Relaxed structures: amorphous Ti74Si26 oxide

A learned potential made each cell by melting and quenching, and DFT then relaxed it at 0 K.

A cell of the glass, with its volume free (O68Si9Ti25), relaxed in r2SCAN+rVV10:
102
Lattice="10.855 0 0 0 10.855 0 0 0 10.855" pbc="T T T"
O 9.761 1.636 0.084
O 7.681 7.288 0.361
O 7.965 9.751 0.444
O 3.464 4.373 0.541
Si 4.888 6.946 0.51
Si 3.59 10.773 0.547
Ti 0.656 1.257 0.707
O 0.918 3.297 0.72
O 5.127 0.323 0.778
Ti 7.738 5.407 0.754
O 3.284 7.002 0.774
O 9.57 5.715 0.921
O 2.562 1.107 1.012
O 5.633 5.66 1.2
O 5.501 8.279 1.196
O 0.208 10.421 1.157
O 3.006 9.514 1.37
O 7.572 1.305 1.554
Si 2.55 8.048 1.777
Ti 7.202 8.577 1.783
O 0.925 8.045 1.902
O 5.426 2.822 2.024
Ti 4.483 4.271 1.997
O 1.13 5.494 2.207
Ti 10.467 6.594 2.151
Ti 5.916 1.044 2.327
O 7.557 4.617 2.369
O 9.343 8.342 2.477
O 0.656 1.701 2.627
Ti 1 3.737 2.575
Ti 10.676 9.678 2.778
O 2.913 3.184 2.904
O 6.544 10.01 2.9
O 10.043 3.636 3.038
O 4.058 0.471 3.118
O 3.101 7.684 3.238
O 9.468 0.013 3.333
Ti 2.554 1.233 3.335
O 7.125 7.633 3.471
Ti 9.625 1.818 3.65
O 4.184 5.204 3.706
O 9.548 6.14 3.7
Ti 8.445 4.443 3.878
O 1.432 10.496 4.084
O 6.071 1.445 4.264
O 8.181 2.676 4.267
Ti 8.874 7.827 4.525
Ti 6.273 9.064 4.477
O 1.317 3.884 4.56
Ti 3.55 6.787 4.706
O 10.619 8.676 4.68
Ti 3.309 3.944 4.869
O 3.093 1.906 5.064
O 10.529 1.928 5.214
O 7.247 5.06 5.194
O 4.97 7.752 5.285
O 7.793 9.164 5.322
O 4.939 10.216 5.423
Ti 4.872 1.334 5.482
Ti 1.019 9.622 5.618
Si 0.316 3.329 5.701
O 2.398 8.239 5.705
O 4.936 3.489 5.83
O 2.934 5.439 5.815
O 10.05 4.493 5.954
O 9.001 6.964 6.102
Ti 3.9 9.111 6.444
Ti 6.349 4.469 6.561
Si 9.685 5.775 6.937
O 7.996 0.46 7.035
O 1.227 2.986 6.97
O 2.559 10.374 7.005
O 10.696 10.409 6.963
O 5.448 1.181 7.269
O 7.288 3.046 7.454
O 5.793 5.954 7.45
O 0.156 6.393 7.636
Si 9.456 0.267 7.763
Si 6.934 1.452 7.783
O 8.563 5.162 7.94
O 4.674 8.386 7.865
O 9.792 1.85 8.136
Si 5.738 7.269 8.395
O 7.167 8.028 8.604
Ti 0.733 2.631 8.659
O 1.312 8.57 8.796
Ti 1.928 10.277 8.752
Ti 8.724 3.568 8.896
Si 0.484 7.18 9.033
O 9.101 10.276 9.141
O 2.244 3.493 9.24
O 10.467 3.953 9.26
O 7.263 1.485 9.392
O 1.077 0.906 9.495
O 9.91 7.638 9.666
O 5.145 6.776 9.8
Ti 8.398 8.557 9.825
O 3.351 10.376 9.819
O 1.276 6.215 10.026
O 7.777 4.138 10.321
Ti 1.879 4.563 10.589
Ti 8.222 0.739 10.824

A cell of the glass, with its volume free (O68Si9Ti25), relaxed in r2SCAN+rVV10:
102
Lattice="10.8451 0 0 0 10.8451 0 0 0 10.8451" pbc="T T T"
O 8.186 9.433 0.075
O 2.97 3.374 0.248
O 1.007 1.913 0.415
O 0.258 8.163 0.39
Si 5.06 0.592 0.558
Ti 6.989 2.847 0.555
Ti 1.186 3.976 0.625
O 8.209 1.455 0.883
O 3.495 0.686 0.954
O 6.758 6.539 1.137
Ti 1.65 7.082 1.073
O 4.388 5.408 1.305
O 10.152 3.26 1.527
Ti 8.042 10.566 1.63
O 0.415 5.649 1.741
O 5.999 0.41 1.88
O 9.822 10.324 1.927
O 6.296 3.667 2.047
O 6.949 8.965 2.246
Si 5.113 4.658 2.539
O 1.485 3.188 2.729
O 2.216 7.498 2.738
Ti 6.963 7.213 2.815
Si 10.706 2.914 3
O 1.436 10.504 2.989
Ti 10.178 5.728 3.236
O 8.643 6.753 3.156
O 4.129 9.988 3.156
Si 10.714 10.721 3.206
O 3.952 3.981 3.43
Ti 5.844 10.035 3.46
O 7.767 0.041 3.57
O 10.41 1.454 3.591
O 5.793 5.745 3.587
Si 2.688 3.107 3.889
O 3.242 1.62 4.048
O 10.036 4.027 3.951
Ti 2.779 10.702 4.185
O 5.852 8.201 4.266
O 0.385 6.444 4.41
O 10.186 9.939 4.523
Ti 2.027 7.337 4.559
O 3.342 6.202 5.02
O 2.747 8.947 5.135
O 1.866 3.68 5.152
Ti 8.663 10.749 5.175
Ti 5.096 6.079 5.421
O 5.635 10.417 5.39
O 7.342 1.454 5.787
O 2 0.269 5.919
O 7.072 6.834 5.89
O 8.082 4.446 5.987
Ti 6.268 8.675 6.057
O 7.977 9.414 6.127
O 0.9 7.91 6.35
O 5.266 4.696 6.509
O 9.535 0.88 6.591
Ti 8.437 2.782 6.649
Ti 1.007 3.814 6.76
Si 8.043 5.877 6.768
O 4.858 7.473 6.762
Ti 1.801 9.587 6.77
Ti 6.134 0.609 6.985
O 9.486 6.533 7.01
O 10.154 3.287 7.057
O 4.594 1.495 7.326
O 1.078 5.526 7.362
Si 0.181 6.872 7.391
O 2.095 2.732 7.651
O 5.771 9.581 7.721
O 7.084 2.873 7.927
O 0.493 10.043 8.039
Ti 5.917 4.205 8.197
O 7.257 5.626 8.204
O 2.899 8.955 8.233
Ti 9.634 10.786 8.155
Si 3.474 2.216 8.28
O 7.441 0.347 8.399
Ti 4.467 7.837 8.533
O 8.85 9.074 8.665
O 4.222 3.572 8.819
O 0.226 7.578 8.875
O 4.066 6.242 9.032
O 9.85 1.139 9.423
O 3.023 1.161 9.387
Ti 6.957 9.687 9.377
O 6.202 7.809 9.475
Ti 1.579 8.879 9.701
O 0.114 3.899 10.034
O 5.942 4.681 10.138
Ti 6.97 6.27 10.217
Ti 9.55 8.153 10.161
O 8.788 6.595 10.268
O 8.304 3.576 10.372
O 5.526 10.252 10.378
Ti 3.834 4.816 10.497
Ti 9.82 2.555 10.601
O 1.44 10.404 10.558
O 5.597 1.958 10.668
O 2.787 8.045 10.722
Si 2.225 0.962 10.798
O 2.101 5.591 10.813

A cell of the glass, with its volume free (O68Si9Ti25), relaxed in r2SCAN+rVV10:
102
Lattice="10.6585 0 0 0 10.6585 0 0 0 10.6585" pbc="T T T"
Ti 3.714 6.63 0.285
O 0.236 3.882 0.499
O 1.828 2.18 0.602
O 0.315 9.036 0.65
O 7.7 5.903 0.742
O 4.965 10.393 0.736
O 4.949 2.301 1.03
O 2.717 7.829 1.104
Ti 8.418 1.454 1.18
O 0.564 6.303 1.15
Ti 3.236 1.147 1.35
O 6.635 8.787 1.398
O 4.715 5.98 1.558
Si 1.617 8.89 1.584
O 2.344 10.326 1.641
O 7.638 2.966 1.917
O 2.94 4.335 1.907
Ti 7.604 7.31 1.958
Ti 1.299 3.505 2.058
O 9.332 0.305 2.24
O 9.219 7.788 2.508
Ti 5.541 9.984 2.492
O 6.944 0.731 2.558
O 5.649 4.152 2.812
Ti 5.804 2.203 2.877
O 10.354 2.705 2.886
Ti 7.537 4.639 2.944
Si 4.138 4.953 2.857
O 9.286 5.231 2.914
Ti 10.615 6.59 2.855
O 4.477 0.888 2.952
O 2.186 2.028 2.999
O 1.102 8.371 3.03
O 6.928 6.359 3.29
O 4.376 8.859 3.266
O 0.908 4.836 3.465
O 3.622 6.229 3.786
Ti 8.533 10.602 3.889
O 6.92 9.493 4.136
Ti 10.151 3.865 4.194
O 3.85 3.934 4.291
O 1.214 0.095 4.548
Si 1.828 1.59 4.544
O 8.081 3.914 4.58
Ti 3.973 7.739 4.606
O 5.85 2.284 4.785
O 0.095 7.04 4.753
Ti 0.732 9.024 4.809
O 8.427 1.38 4.899
O 9.559 9.537 5.033
O 0.822 2.669 5.314
O 3.172 1.638 5.435
O 5.576 7.622 5.483
O 2.503 8.477 5.467
Si 6.36 9.021 5.617
Ti 4.279 3.057 5.712
Ti 7.459 2.671 5.907
O 10.298 4.654 6.063
O 5.193 10.1 6.08
Ti 10.472 6.485 6.466
O 5.946 3.817 6.83
O 0.473 8.608 6.755
O 7.451 9.197 6.775
O 2.94 4.114 6.873
Ti 1.046 3.789 7.045
O 9.007 7.228 7.038
O 6.885 1.201 7.147
Ti 9.242 9.139 7.217
Si 5.527 0.368 7.352
O 8.544 2.982 7.373
O 1.256 5.822 7.521
O 3.572 7.216 7.537
Ti 2.303 8.577 7.473
O 4.411 1.575 7.573
O 9.291 0.434 7.681
O 2.837 10.268 7.714
O 1.779 2.096 8.135
Ti 3.128 5.584 8.093
Si 3.013 1.08 8.349
Si 6.06 4.202 8.434
Ti 8.314 1.583 8.512
O 0.328 3.826 8.749
O 7.232 5.252 8.806
O 5.643 10.316 8.817
O 4.662 4.895 8.894
O 9.654 9.041 9.005
O 1.535 8.456 9.118
O 6.342 2.8 9.262
O 0.769 0.344 9.64
O 9.576 6.163 9.573
O 7.378 7.81 9.687
Si 0.373 9.433 9.743
Si 7.972 6.28 9.806
O 3.589 1.125 9.885
Ti 0.6 2.214 9.852
O 2.382 5.707 9.85
O 4.756 7.83 10.021
Ti 5.518 1.395 10.239
O 9.39 1.96 10.196
Ti 0.455 5.432 10.21
Ti 6.054 8.988 10.186
O 7.287 0.697 10.48
